Relaxed structures from a DFT study of these cases:
- Sn on In's site with added H near the interface of amorphous HfO2 on amorphous In2O3
- Sn on In's site near the interface of amorphous HfO2 on amorphous In2O3

They can include metastable forms and reference structures, such as a clean host or a free molecule. Learned potentials proposed many of the starting structures, and made any amorphous part.

A periodic cell (Hf40In51O158Sn, charge +1), relaxed in r2SCAN:
250
Lattice="11 0 0 0 11 0 0 0 26.2338" pbc="T T T"
O 10.888 9.497 0.004
Hf 7.725 8.135 0.217
Hf 5.569 5.497 0.316
O 9.531 7.16 0.273
O 5.834 9.474 0.259
O 10.98 4.578 0.41
O 3.878 6.461 0.516
In 9.836 0.235 0.64
O 1.064 0.848 0.559
In 1.798 5.699 0.595
O 7.734 0.873 0.745
O 2.72 3.689 0.986
O 2.787 9.7 1.103
In 5.729 0.354 1.388
In 0.762 2.911 1.396
In 4.297 8.303 1.396
O 3.786 1.29 1.59
O 6.494 7.187 1.623
O 8.668 9.351 1.662
O 9.902 1.997 1.891
In 10.735 8.343 1.889
In 7.928 2.881 2.037
O 5.582 4.619 2.092
O 1.53 7.278 2.072
In 2.124 0.17 2.443
O 6.105 2.03 2.637
In 4.195 3.086 2.692
O 1.018 4.784 2.884
O 8.244 4.734 3.044
O 0.201 10.206 3.055
O 5.621 10.194 3.236
O 1.371 1.977 3.281
In 7.486 9.217 3.326
In 6.479 5.965 3.439
O 4.267 7.518 3.383
In 10.149 5.358 3.587
O 10.052 7.478 3.734
In 2.37 6.466 3.782
In 10.291 1.46 3.918
O 8.252 2.02 4.096
O 3.51 4.535 4.165
O 7.164 7.601 4.479
O 2.683 10.586 4.494
In 6.343 0.977 4.572
In 1.585 3.629 4.644
O 4.354 2.024 4.651
O 10.437 3.455 4.774
In 4.239 9.072 4.833
O 7.895 10.453 4.942
In 0.795 9.607 5.02
O 2.249 8.073 5.272
O 6.408 5.04 5.407
In 8.284 3.628 5.483
O 1.301 5.614 5.558
In 8.959 7.557 5.621
O 10.722 0.494 5.69
O 9.227 5.528 5.653
In 4.793 3.74 5.817
In 3.204 0.894 6.128
O 6.695 2.423 6.224
O 5.097 10.712 6.168
O 1.843 2.583 6.429
O 10.374 8.916 6.467
O 4.625 7.937 6.628
In 9 10.578 6.658
In 10.774 4.973 6.963
In 2.635 6.755 6.982
In 6.03 6.368 7.129
O 4.186 5.223 7.244
O 7.592 7.923 7.164
In 0.332 1.632 7.52
O 4.212 2.357 7.474
O 9.667 3.159 7.456
O 1.891 10.926 7.608
In 5.728 9.373 7.846
In 6.018 1.413 7.893
O 1.557 5.028 8.132
O 7.413 10.8 8.079
O 10.062 6.433 8.315
O 10.133 0.146 8.388
In 2.973 3.638 8.548
In 0.407 9.327 8.546
O 7.29 5.187 8.599
O 1.682 7.71 8.554
O 4.724 10.988 9.042
In 8.274 7.219 9.065
O 5.972 7.707 9.097
O 1.499 2.19 9.372
In 8.747 3.599 9.352
In 2.677 0.386 9.599
O 6.628 2.415 9.629
In 0.697 6.093 9.688
O 9.584 8.906 9.673
In 8.643 10.871 9.973
O 10.464 4.427 10.14
O 4.057 4.197 10.189
In 6.047 4.501 10.172
O 1.383 9.991 10.404
O 9.322 1.868 10.618
In 5.568 0.889 10.883
O 6.714 10.076 10.89
In 0.352 2.832 11.117
In 5.68 8.035 11.136
O 3.591 7.428 11.196
O 7.946 7.365 11.173
O 7.843 4.318 11.323
O 3.574 1.157 11.379
O 0.501 7.175 11.447
O 1.708 4.694 11.589
O 5.747 5.935 11.711
In 9.735 8.31 11.758
In 2.055 8.629 11.808
In 3.68 5.422 11.963
O 9.118 10.365 12.05
In 8.293 2.636 12.434
O 6.729 1.26 12.521
In 7.661 5.945 12.728
O 0.839 1.468 12.789
O 10.244 3.675 12.93
In 0.215 5.513 12.886
In 3.019 2.277 13.079
O 4.509 3.691 13.117
O 5.874 8.663 13.166
In 7.161 10.304 13.155
O 0.283 9.134 13.267
O 9.524 6.872 13.396
O 3.173 9.018 13.534
Sn 10.339 10.881 13.553
O 9.274 1.526 14.008
O 3.996 6.086 14.145
O 7.258 3.475 14.216
O 1.681 3.83 14.209
O 3.626 0.995 14.61
Hf 0.155 2.637 14.601
O 6.709 6.027 14.572
O 8.939 9.519 14.568
O 0.787 6.361 14.727
Hf 4.587 8.082 14.707
Hf 5.438 4.3 14.8
In 2.27 10.383 14.785
O 6.904 0.324 15.134
O 0.477 0.472 15.147
Hf 10.479 7.957 15.143
Hf 2.476 5.49 15.513
Hf 7.941 2.174 15.646
O 9.71 3.575 15.681
O 1.231 8.786 15.696
O 6.33 8.461 15.761
O 3.635 3.852 15.931
O 3.91 9.718 16.052
Hf 4.934 0.605 16.192
O 9.222 6.495 16.232
O 5.917 2.574 16.264
O 3.389 7.165 16.329
Hf 7.169 6.812 16.469
Hf 8.075 10.03 16.481
O 9.163 0.776 16.585
O 0.953 2.4 16.577
O 5.728 5.339 16.714
O 10 9.206 16.848
Hf 9.404 4.707 17.295
Hf 0.115 0.779 17.432
O 1.765 5.038 17.352
Hf 2.3 8.498 17.384
O 8.053 3.196 17.495
O 6.271 10.709 17.477
O 3.671 1.137 17.625
Hf 2.6 3.116 17.648
O 7.811 8.336 17.782
O 1.504 10.385 17.862
Hf 6.259 3.967 18.017
O 0.688 7.46 18.105
O 7.678 5.589 18.254
O 4.423 3.406 18.558
O 10.633 4.435 18.774
Hf 9.945 8.589 18.822
O 8.52 10.349 18.787
O 1.51 1.661 18.95
O 10.089 1.562 19.036
Hf 6.592 9.654 19.125
O 3.184 9.035 19.187
Hf 2.941 0.135 19.38
Hf 1.228 5.813 19.363
O 5.839 7.825 19.374
O 2.153 3.882 19.628
O 3.159 6.275 19.551
O 9.071 7.176 19.9
O 4.98 10.693 19.915
Hf 0.257 2.919 20.143
O 6.144 4.454 20.084
Hf 7.154 6.386 20.224
O 10.523 9.891 20.238
Hf 8.961 0.574 20.422
Hf 4.112 3.641 20.531
Hf 4.039 7.66 20.515
O 7.224 1.776 20.585
O 0.514 7.411 20.623
O 3.681 1.677 20.781
O 7.222 10.219 21.04
O 0.306 4.894 21.172
O 1.944 10.73 21.208
O 9.602 2.462 21.341
O 8.449 5.111 21.283
Hf 5.648 0.751 21.54
O 5.489 6.638 21.511
Hf 0.865 9.077 21.73
Hf 7.469 3.465 21.83
Hf 9.918 6.509 21.837
O 1.112 2.45 21.988
O 3.217 4.707 21.97
O 7.814 7.57 21.987
O 2.793 8.044 22.047
O 5.392 2.826 22.145
O 9.347 0.099 22.368
O 10.026 8.503 22.63
O 4.271 10.903 22.725
Hf 2.495 1.048 22.818
Hf 8.064 9.538 22.881
Hf 1.341 4.429 23.018
O 6.477 4.767 23.188
O 0.666 6.441 23.193
Hf 10.249 1.761 23.288
Hf 6.507 6.787 23.384
O 6.799 0.305 23.497
O 8.233 2.759 23.512
Hf 4.457 4.388 23.614
O 6.174 8.819 23.63
O 0.837 0.575 23.824
O 3.011 2.811 23.805
O 1.166 9.018 23.82
O 9.226 6.263 23.891
O 10.777 3.633 24
O 4.585 6.423 23.982
Hf 2.637 7.295 24.017
O 2.519 5.214 24.496
Hf 5.044 10.29 24.536
Hf 10.482 7.858 24.685
O 8.593 8.997 24.792
O 3.161 0.429 24.86
O 3.532 8.906 24.917
O 9.374 1.095 25.017
Hf 7.45 1.756 25.103
In 9.411 4.723 25.31
O 6.915 6.543 25.415
O 4.994 3.878 25.507
Hf 1.787 10.102 25.542
O 5.503 1.121 25.572
O 1.278 7.341 25.602
In 3.556 2.245 25.872
O 7.855 3.579 26.177

A periodic cell (Hf40In51O158Sn, charge +1), relaxed in HSE06:
250
Lattice="11 0 0 0 11 0 0 0 26.2338" pbc="T T T"
O 10.867 9.494 0.032
O 9.506 7.166 0.306
Hf 7.707 8.114 0.254
O 5.77 9.457 0.297
O 10.973 4.54 0.428
Hf 5.542 5.521 0.352
O 3.84 6.462 0.532
In 9.813 0.227 0.634
O 1.04 0.854 0.564
In 1.762 5.684 0.641
O 7.726 0.841 0.735
O 2.704 3.677 0.994
O 2.728 9.727 1.098
In 5.723 0.352 1.4
In 0.758 2.886 1.401
In 4.198 8.317 1.376
O 3.784 1.296 1.608
O 6.504 7.124 1.627
O 8.644 9.339 1.697
O 9.901 1.956 1.901
In 10.725 8.349 1.919
In 7.949 2.861 2.039
O 5.567 4.628 2.123
O 1.512 7.276 2.088
In 2.111 0.177 2.454
O 6.12 2.038 2.618
In 4.2 3.092 2.699
O 1.03 4.798 2.897
O 8.288 4.713 3.022
O 0.22 10.184 3.095
O 1.363 1.979 3.283
O 5.656 10.239 3.26
In 6.574 5.929 3.432
O 4.201 7.611 3.361
In 7.486 9.24 3.367
In 10.169 5.343 3.605
O 10.059 7.443 3.741
In 2.362 6.488 3.804
In 10.298 1.456 3.928
O 8.267 2.025 4.095
O 3.496 4.546 4.173
O 7.204 7.586 4.461
O 2.692 10.596 4.502
In 6.36 0.997 4.553
O 4.376 2.057 4.642
In 1.583 3.641 4.652
O 10.445 3.446 4.751
In 4.235 9.094 4.846
O 7.911 10.468 4.964
In 0.822 9.625 5.058
O 2.254 8.074 5.311
O 6.427 5.048 5.405
In 8.332 3.606 5.507
O 1.298 5.611 5.588
In 8.983 7.535 5.619
O 10.723 0.493 5.696
O 9.256 5.508 5.684
In 4.804 3.773 5.801
In 3.228 0.921 6.107
O 5.12 10.745 6.146
O 6.714 2.439 6.194
O 1.844 2.572 6.413
O 10.382 8.908 6.465
O 4.67 7.963 6.618
In 9.025 10.566 6.666
In 10.785 4.986 7.028
In 2.636 6.752 7.002
In 6.051 6.373 7.12
O 4.203 5.253 7.234
O 7.628 7.889 7.168
O 4.236 2.388 7.445
O 9.685 3.145 7.442
In 0.362 1.607 7.524
O 1.919 10.924 7.568
In 6.031 1.39 7.809
In 5.775 9.365 7.829
O 7.444 10.795 8.072
O 1.585 5.031 8.162
O 10.17 0.111 8.391
O 10.097 6.455 8.368
In 2.993 3.631 8.541
O 7.299 5.184 8.602
O 1.687 7.694 8.575
In 0.393 9.282 8.574
O 4.758 10.97 8.944
In 8.286 7.197 9.081
O 6.002 7.709 9.095
In 8.739 3.526 9.34
O 1.551 2.168 9.358
In 2.709 0.345 9.532
O 6.655 2.411 9.538
In 0.721 6.063 9.748
O 9.588 8.902 9.73
O 10.481 4.354 10.036
In 8.681 10.837 9.998
In 6.056 4.49 10.149
O 4.073 4.156 10.196
O 1.426 9.975 10.377
O 9.321 1.815 10.622
In 5.654 0.853 10.74
O 6.733 10.045 10.848
In 0.415 2.886 11.105
In 5.691 7.984 11.13
O 7.95 7.321 11.186
O 3.607 7.405 11.204
O 3.69 1.024 11.27
O 7.836 4.271 11.3
O 1.679 4.804 11.545
O 0.483 7.2 11.473
O 5.754 5.894 11.71
In 9.708 8.283 11.815
In 2.057 8.603 11.767
In 3.679 5.409 11.955
O 9.021 10.318 12.157
In 8.297 2.597 12.41
O 6.682 1.269 12.454
In 7.681 5.88 12.722
O 1.135 1.766 12.756
In 3.195 2.117 12.937
O 10.217 3.685 12.888
In 0.247 5.519 12.976
O 4.435 3.696 13.122
O 5.795 8.678 13.138
In 7.018 10.325 13.115
O 0.173 9.117 13.339
O 9.52 6.809 13.419
O 3.092 9.013 13.513
Sn 10.1 10.726 13.789
O 9.286 1.523 13.978
O 7.216 3.407 14.189
O 4.009 6.083 14.171
O 1.501 4.097 14.303
Hf 0.188 2.662 14.526
O 3.662 0.949 14.575
O 6.754 5.947 14.57
Hf 4.517 8.089 14.709
O 8.835 9.392 14.669
In 2.235 10.394 14.743
Hf 5.417 4.286 14.801
O 0.824 6.501 14.763
O 0.469 0.499 15.041
O 6.894 0.3 15.122
Hf 10.47 7.923 15.215
Hf 2.462 5.506 15.537
Hf 7.933 2.167 15.634
O 9.689 3.527 15.678
O 6.244 8.4 15.746
O 1.176 8.891 15.746
O 3.603 3.843 15.921
O 3.856 9.737 16.042
Hf 4.909 0.597 16.202
O 5.899 2.561 16.26
O 9.204 6.462 16.261
O 3.352 7.214 16.329
O 9.165 0.736 16.543
O 0.972 2.369 16.53
Hf 7.137 6.787 16.457
Hf 8.03 10.009 16.538
O 5.7 5.315 16.7
O 9.962 9.19 16.916
Hf 9.376 4.67 17.285
Hf 0.1 0.801 17.436
O 1.76 5.037 17.373
Hf 2.276 8.545 17.385
O 8.019 3.171 17.486
O 6.236 10.693 17.482
O 3.641 1.127 17.624
Hf 2.58 3.116 17.642
O 7.729 8.321 17.775
O 1.452 10.403 17.932
Hf 6.233 3.952 18.015
O 0.679 7.461 18.096
O 7.641 5.565 18.25
O 4.401 3.392 18.564
O 10.617 4.422 18.758
O 8.479 10.333 18.805
O 1.489 1.687 18.94
Hf 9.96 8.577 18.877
O 10.071 1.551 19.031
Hf 6.555 9.648 19.149
O 3.177 9.055 19.189
Hf 2.914 0.147 19.402
Hf 1.208 5.812 19.351
O 5.806 7.83 19.414
O 2.136 3.888 19.633
O 3.121 6.296 19.567
O 9.007 7.189 19.916
O 4.963 10.708 19.932
Hf 0.238 2.924 20.144
O 6.114 4.446 20.085
Hf 7.116 6.377 20.237
O 10.485 9.907 20.279
Hf 8.944 0.561 20.437
Hf 4.088 3.634 20.537
Hf 4 7.673 20.531
O 7.208 1.773 20.617
O 0.436 7.443 20.591
O 3.649 1.675 20.804
O 7.199 10.213 21.059
O 0.276 4.898 21.157
O 1.914 10.727 21.223
O 9.602 2.432 21.341
O 8.417 5.106 21.292
O 5.448 6.638 21.516
Hf 5.638 0.747 21.564
Hf 9.882 6.511 21.85
Hf 0.831 9.077 21.76
Hf 7.427 3.471 21.851
O 1.099 2.457 21.991
O 3.197 4.694 21.973
O 7.783 7.547 22.028
O 5.369 2.822 22.149
O 2.741 8.058 22.052
O 9.314 0.091 22.387
O 9.991 8.49 22.652
O 4.251 10.909 22.743
Hf 2.489 1.062 22.82
Hf 8.035 9.53 22.905
Hf 1.32 4.434 23.003
O 0.674 6.451 23.144
O 6.434 4.776 23.19
Hf 10.234 1.753 23.287
Hf 6.432 6.8 23.395
O 6.772 0.299 23.513
O 8.215 2.748 23.512
Hf 4.415 4.394 23.634
O 6.135 8.831 23.635
O 0.83 0.569 23.822
O 3.004 2.809 23.82
O 9.267 6.232 23.929
O 1.115 9.006 23.853
O 10.767 3.621 23.995
O 4.525 6.435 23.98
Hf 2.578 7.29 24.031
O 2.491 5.204 24.479
Hf 5.006 10.288 24.558
Hf 10.444 7.848 24.715
O 8.556 8.977 24.813
O 3.149 0.451 24.874
O 3.473 8.922 24.928
O 9.366 1.088 25.017
Hf 7.443 1.741 25.11
In 9.425 4.679 25.315
O 6.866 6.555 25.413
O 4.984 3.895 25.524
Hf 1.746 10.147 25.535
O 5.493 1.113 25.591
O 1.22 7.272 25.606
In 3.568 2.254 25.889
O 7.883 3.544 26.185

A periodic cell (Hf40In51O158Sn, net moment 1 μB), relaxed in HSE06:
250
Lattice="11 0 0 0 11 0 0 0 26.2338" pbc="T T T"
O 10.866 9.486 0.022
Hf 5.514 5.537 0.341
O 9.499 7.153 0.289
Hf 7.703 8.114 0.252
O 5.776 9.461 0.269
O 10.974 4.538 0.417
O 3.817 6.484 0.522
In 9.816 0.224 0.632
O 1.04 0.848 0.553
O 7.728 0.823 0.717
In 1.748 5.694 0.681
O 2.701 3.679 0.983
O 2.742 9.727 1.09
In 5.726 0.356 1.39
In 0.756 2.883 1.396
In 4.223 8.324 1.402
O 3.784 1.298 1.597
O 6.462 7.15 1.612
O 8.646 9.326 1.688
O 9.893 1.958 1.889
In 10.722 8.358 1.93
In 7.951 2.887 2.034
O 5.556 4.642 2.105
O 1.512 7.298 2.101
In 2.115 0.176 2.453
O 6.125 2.05 2.592
In 4.202 3.096 2.695
O 1.031 4.811 2.881
O 8.294 4.771 2.928
O 0.212 10.197 3.083
O 5.655 10.24 3.233
O 1.358 1.983 3.27
In 6.572 5.934 3.424
O 4.203 7.605 3.375
In 7.488 9.255 3.369
In 10.16 5.344 3.598
O 10.063 7.447 3.741
In 2.358 6.499 3.82
In 10.285 1.464 3.922
O 8.259 2.074 4.087
O 3.497 4.543 4.167
In 6.361 1.012 4.544
O 7.205 7.593 4.45
O 2.69 10.6 4.489
O 4.387 2.053 4.631
In 1.584 3.643 4.643
O 10.447 3.455 4.734
In 4.229 9.092 4.859
O 7.922 10.507 4.941
In 0.817 9.638 5.058
O 2.248 8.086 5.322
O 6.435 5.041 5.392
In 8.343 3.598 5.56
O 1.309 5.612 5.588
In 8.983 7.541 5.617
O 10.717 0.504 5.69
O 9.256 5.511 5.673
In 4.806 3.769 5.799
In 3.233 0.916 6.104
O 5.116 10.726 6.138
O 6.713 2.431 6.204
O 1.85 2.57 6.401
O 10.378 8.915 6.468
O 4.66 7.944 6.63
In 9.019 10.57 6.666
In 10.795 5.003 7.02
In 2.65 6.759 7.015
In 6.056 6.362 7.117
O 4.208 5.238 7.243
O 7.62 7.892 7.161
O 4.237 2.377 7.446
O 9.689 3.16 7.439
In 0.367 1.612 7.519
O 1.915 10.922 7.568
In 6.035 1.389 7.824
In 5.771 9.357 7.832
O 7.444 10.789 8.084
O 1.588 5.033 8.168
O 10.171 0.122 8.393
O 10.096 6.459 8.366
In 3.002 3.634 8.54
O 7.31 5.18 8.605
O 1.693 7.698 8.592
In 0.398 9.291 8.564
O 4.758 10.962 8.955
In 8.285 7.207 9.079
O 6.014 7.702 9.104
In 8.748 3.538 9.343
O 1.554 2.173 9.364
In 2.71 0.348 9.532
O 6.656 2.41 9.558
In 0.718 6.071 9.747
O 9.592 8.905 9.732
In 8.686 10.845 9.993
O 10.479 4.371 10.064
O 4.078 4.151 10.207
In 6.061 4.492 10.15
O 1.42 9.984 10.386
O 9.335 1.825 10.632
In 5.652 0.852 10.749
O 6.726 10.037 10.875
In 0.414 2.879 11.103
In 5.701 7.985 11.137
O 7.955 7.325 11.197
O 3.621 7.401 11.207
O 3.688 1.01 11.289
O 7.838 4.276 11.315
O 0.494 7.202 11.486
O 1.686 4.796 11.563
O 5.758 5.892 11.724
In 2.075 8.605 11.748
In 9.716 8.288 11.81
In 3.683 5.404 11.953
O 9.029 10.323 12.157
In 8.297 2.597 12.41
O 6.684 1.268 12.469
In 7.688 5.883 12.726
O 1.126 1.759 12.772
In 3.189 2.116 12.939
O 10.217 3.688 12.905
In 0.249 5.519 12.974
O 4.432 3.693 13.137
In 7.021 10.318 13.113
O 5.794 8.67 13.16
O 9.526 6.816 13.427
O 0.164 9.116 13.366
O 3.086 9.001 13.517
Sn 10.092 10.729 13.795
O 9.28 1.527 13.989
O 7.213 3.412 14.199
O 4.015 6.081 14.185
O 1.504 4.094 14.316
Hf 0.187 2.664 14.527
O 3.649 0.949 14.584
O 6.761 5.951 14.581
Hf 4.516 8.088 14.715
O 8.813 9.398 14.669
In 2.226 10.388 14.738
Hf 5.416 4.29 14.804
O 0.822 6.496 14.772
O 6.884 0.305 15.133
O 0.461 0.493 15.059
Hf 10.473 7.924 15.205
Hf 2.462 5.505 15.542
Hf 7.928 2.169 15.637
O 9.688 3.528 15.688
O 6.239 8.399 15.771
O 1.18 8.883 15.753
O 3.604 3.843 15.931
O 3.853 9.736 16.043
Hf 4.904 0.595 16.2
O 5.895 2.562 16.268
O 9.205 6.464 16.268
O 3.351 7.21 16.341
O 9.157 0.738 16.548
O 0.971 2.368 16.536
Hf 7.137 6.785 16.462
Hf 8.024 10.012 16.538
O 5.696 5.318 16.707
O 9.966 9.206 16.907
Hf 9.376 4.671 17.287
Hf 0.1 0.793 17.429
O 1.757 5.036 17.377
Hf 2.272 8.538 17.391
O 8.017 3.171 17.492
O 6.227 10.685 17.487
O 3.642 1.125 17.629
Hf 2.578 3.114 17.643
O 7.749 8.32 17.783
O 1.456 10.401 17.932
Hf 6.23 3.951 18.015
O 0.669 7.461 18.103
O 7.638 5.564 18.253
O 4.4 3.388 18.567
O 10.616 4.419 18.76
O 8.472 10.337 18.801
O 1.49 1.682 18.942
Hf 9.942 8.576 18.862
O 10.073 1.545 19.027
O 3.176 9.052 19.194
Hf 6.551 9.644 19.15
Hf 2.913 0.143 19.402
Hf 1.205 5.809 19.355
O 5.806 7.823 19.409
O 2.136 3.885 19.633
O 3.118 6.298 19.563
O 9.013 7.178 19.913
O 4.962 10.702 19.936
Hf 0.239 2.918 20.141
O 6.112 4.441 20.086
Hf 7.117 6.373 20.238
O 10.479 9.895 20.271
Hf 8.944 0.558 20.432
Hf 4.089 3.624 20.538
Hf 4 7.668 20.535
O 7.207 1.766 20.609
O 0.445 7.431 20.603
O 3.644 1.668 20.805
O 7.201 10.207 21.055
O 0.277 4.892 21.156
O 1.91 10.72 21.22
O 9.602 2.428 21.334
O 8.419 5.099 21.286
O 5.449 6.637 21.518
Hf 5.642 0.738 21.568
Hf 7.428 3.464 21.844
Hf 9.884 6.505 21.849
Hf 0.83 9.069 21.761
O 1.099 2.452 21.988
O 3.2 4.692 21.964
O 7.784 7.543 22.019
O 5.37 2.812 22.146
O 2.742 8.047 22.056
O 9.316 0.085 22.38
O 9.991 8.486 22.65
O 4.248 10.901 22.736
Hf 2.49 1.055 22.818
Hf 8.035 9.525 22.901
Hf 1.319 4.428 23.002
O 6.435 4.77 23.178
O 0.664 6.441 23.151
Hf 10.233 1.749 23.283
Hf 6.446 6.792 23.399
O 6.771 0.29 23.501
O 8.212 2.732 23.497
Hf 4.416 4.391 23.63
O 6.134 8.823 23.622
O 0.828 0.563 23.813
O 3.003 2.805 23.812
O 9.249 6.231 23.917
O 1.116 8.996 23.854
O 10.759 3.621 23.987
O 4.538 6.429 23.992
Hf 2.579 7.282 24.042
O 2.5 5.199 24.462
Hf 5.007 10.28 24.557
Hf 10.444 7.843 24.716
O 8.55 8.971 24.807
O 3.147 0.448 24.866
O 3.473 8.92 24.915
O 9.371 1.08 25.009
Hf 7.445 1.736 25.109
In 9.421 4.692 25.321
O 6.871 6.544 25.413
O 4.98 3.897 25.517
Hf 1.749 10.142 25.539
O 5.492 1.116 25.575
O 1.217 7.258 25.606
In 3.566 2.253 25.885
O 7.889 3.53 26.164

A periodic cell (HHf40In51O158Sn), relaxed in r2SCAN:
251
Lattice="11 0 0 0 11 0 0 0 26.2338" pbc="T T T"
O 10.887 9.504 0.019
Hf 7.718 8.155 0.21
Hf 5.589 5.489 0.329
O 9.524 7.155 0.26
O 5.841 9.48 0.26
O 10.993 4.59 0.426
O 3.901 6.461 0.528
In 9.839 0.248 0.62
O 1.075 0.844 0.573
In 1.814 5.713 0.571
O 7.736 0.885 0.742
O 2.726 3.695 0.997
O 2.8 9.683 1.117
In 5.736 0.354 1.392
In 0.774 2.924 1.424
In 4.326 8.3 1.417
O 3.788 1.285 1.597
O 6.517 7.197 1.65
O 8.675 9.347 1.665
O 9.915 1.995 1.883
In 10.728 8.333 1.9
In 7.938 2.87 2.043
O 5.583 4.615 2.108
O 1.517 7.258 2.083
In 2.134 0.159 2.45
O 6.108 2.028 2.641
In 4.192 3.077 2.704
O 1.033 4.768 2.911
O 8.259 4.717 3.054
O 0.209 10.193 3.079
O 5.637 10.162 3.218
O 1.389 1.961 3.296
In 7.494 9.16 3.327
O 4.266 7.492 3.392
In 6.5 5.937 3.457
In 10.163 5.333 3.622
O 10.023 7.451 3.734
In 2.367 6.437 3.792
In 10.301 1.408 3.899
O 8.262 1.973 4.081
O 3.51 4.506 4.19
O 7.161 7.569 4.514
O 2.703 10.549 4.486
In 6.36 0.935 4.559
O 4.364 1.988 4.645
O 10.43 3.406 4.731
In 1.571 3.612 4.68
In 4.254 9.031 4.849
O 7.918 10.411 4.927
In 0.823 9.591 5.046
O 2.26 8.038 5.288
O 6.433 4.993 5.413
In 8.325 3.568 5.497
O 1.275 5.585 5.59
In 8.97 7.513 5.647
O 10.736 0.472 5.691
O 9.256 5.482 5.7
In 4.822 3.694 5.817
In 3.223 0.863 6.111
O 5.125 10.665 6.147
O 6.713 2.372 6.216
O 1.856 2.57 6.459
O 10.386 8.884 6.461
O 4.645 7.881 6.632
In 9.018 10.549 6.647
In 2.644 6.711 6.998
In 10.765 4.962 7.082
In 6.045 6.307 7.143
O 4.197 5.165 7.244
O 7.604 7.868 7.191
O 9.655 3.09 7.41
In 0.35 1.571 7.531
O 4.234 2.297 7.464
O 1.919 10.887 7.557
In 5.777 9.293 7.845
In 6.024 1.321 7.859
O 7.445 10.742 8.061
O 1.587 5.034 8.171
O 10.136 6.555 8.312
O 10.164 0.063 8.387
In 2.965 3.58 8.501
O 7.287 5.12 8.588
O 1.751 7.695 8.588
In 0.352 9.201 8.572
O 4.767 10.881 9.006
In 8.286 7.151 9.102
O 5.981 7.625 9.11
In 8.68 3.464 9.307
O 1.526 2.137 9.362
In 2.698 0.293 9.537
O 6.638 2.331 9.59
O 9.566 8.843 9.75
In 0.742 6.106 9.759
O 10.426 4.408 9.888
In 8.692 10.803 9.991
O 4.033 4.098 10.18
In 6.025 4.427 10.165
O 1.376 9.935 10.377
O 9.368 1.81 10.583
In 5.659 0.744 10.857
O 6.835 9.991 10.872
In 0.348 2.975 11.03
O 7.908 7.236 11.199
O 3.626 7.378 11.193
In 5.742 7.951 11.158
O 3.658 0.964 11.303
O 7.82 4.205 11.266
O 1.618 4.793 11.494
O 0.489 7.225 11.509
O 5.722 5.824 11.739
In 2.108 8.609 11.818
In 3.635 5.344 11.922
In 9.638 8.227 11.87
O 9.214 10.382 12.101
In 8.337 2.556 12.403
O 6.768 1.186 12.525
O 0.953 1.76 12.685
O 10.186 3.71 12.845
In 7.635 5.744 12.791
H 1.589 10.543 12.831
In 3.099 2.071 12.959
In 0.202 5.538 12.999
O 4.436 3.586 13.082
O 5.876 8.712 13.141
Sn 10.768 0.002 13.234
In 7.279 10.268 13.271
O 9.422 6.691 13.41
O 10.917 8.979 13.465
O 3.156 8.734 13.628
O 9.378 1.472 13.937
O 3.892 5.896 14.1
O 7.239 3.623 14.153
O 1.504 4.049 14.236
O 3.721 0.923 14.549
O 6.446 6.21 14.515
Hf 0.122 2.692 14.599
Hf 4.7 7.78 14.571
In 2.34 10.306 14.719
Hf 5.305 4.286 14.793
O 0.706 6.479 14.823
O 8.56 9.175 14.794
O 0.559 0.555 15.052
O 6.905 0.391 15.164
Hf 10.398 8.057 15.228
Hf 2.361 5.532 15.541
Hf 7.917 2.241 15.583
O 9.657 3.637 15.631
O 1.177 8.894 15.749
O 3.546 3.848 15.92
O 6.005 8.412 15.941
Hf 4.888 0.599 16.232
O 5.888 2.632 16.213
O 3.35 7.194 16.244
O 9.161 6.514 16.259
O 3.734 9.878 16.288
Hf 7.117 6.894 16.473
Hf 8.077 10.136 16.53
O 9.147 0.892 16.56
O 0.893 2.441 16.579
O 5.711 5.354 16.676
O 10.042 9.445 16.939
Hf 9.366 4.745 17.28
Hf 2.352 8.591 17.334
Hf 0.08 0.77 17.404
O 1.722 5.071 17.39
O 8.015 3.235 17.451
O 6.252 10.76 17.503
O 3.655 1.24 17.659
Hf 2.554 3.133 17.66
O 7.816 8.401 17.755
Hf 6.228 4.008 17.995
O 1.452 10.409 17.982
O 0.665 7.508 18.1
O 7.628 5.631 18.251
O 4.379 3.516 18.548
O 10.586 4.477 18.782
O 8.476 10.405 18.832
Hf 9.991 8.642 18.851
O 10.075 1.573 19.033
O 1.481 1.705 18.951
Hf 6.571 9.686 19.137
O 3.174 9.054 19.213
Hf 1.198 5.864 19.345
Hf 2.906 0.17 19.377
O 5.831 7.848 19.374
O 2.113 3.916 19.647
O 3.142 6.277 19.581
O 9.048 7.227 19.896
O 4.958 10.739 19.911
Hf 0.228 2.958 20.128
O 6.134 4.478 20.086
Hf 7.141 6.415 20.214
O 10.492 9.939 20.291
Hf 8.94 0.614 20.435
Hf 4.079 3.7 20.523
Hf 4.019 7.685 20.51
O 7.2 1.812 20.598
O 0.484 7.473 20.618
O 3.665 1.73 20.779
O 7.178 10.252 21.069
O 0.278 4.948 21.179
O 1.932 10.773 21.22
O 9.579 2.508 21.339
O 8.429 5.153 21.292
Hf 5.614 0.796 21.527
O 5.483 6.665 21.513
Hf 0.856 9.122 21.744
Hf 7.444 3.505 21.83
Hf 9.896 6.557 21.833
O 1.086 2.496 21.995
O 3.193 4.743 21.99
O 7.805 7.609 21.997
O 2.782 8.078 22.048
O 5.367 2.872 22.152
O 9.316 0.147 22.389
O 10.016 8.546 22.647
O 4.26 10.946 22.735
Hf 2.471 1.086 22.825
Hf 8.048 9.575 22.889
Hf 1.313 4.472 23.014
O 6.465 4.795 23.206
O 0.658 6.49 23.197
Hf 10.233 1.81 23.284
Hf 6.49 6.815 23.377
O 6.79 0.331 23.532
O 8.208 2.784 23.511
Hf 4.443 4.409 23.616
O 6.167 8.844 23.647
O 0.814 0.617 23.82
O 3.001 2.835 23.821
O 1.165 9.056 23.829
O 9.221 6.296 23.895
O 10.753 3.682 24.008
O 4.565 6.448 23.97
Hf 2.632 7.323 24.01
O 2.494 5.242 24.511
Hf 5.038 10.321 24.537
Hf 10.479 7.886 24.684
O 8.594 9.034 24.807
O 3.144 0.442 24.871
O 3.535 8.924 24.916
O 9.371 1.147 25.025
Hf 7.44 1.783 25.102
In 9.408 4.776 25.343
O 6.898 6.568 25.419
O 4.987 3.894 25.511
O 5.491 1.143 25.591
O 1.285 7.383 25.609
Hf 1.797 10.098 25.566
In 3.551 2.254 25.88
O 7.841 3.619 26.193
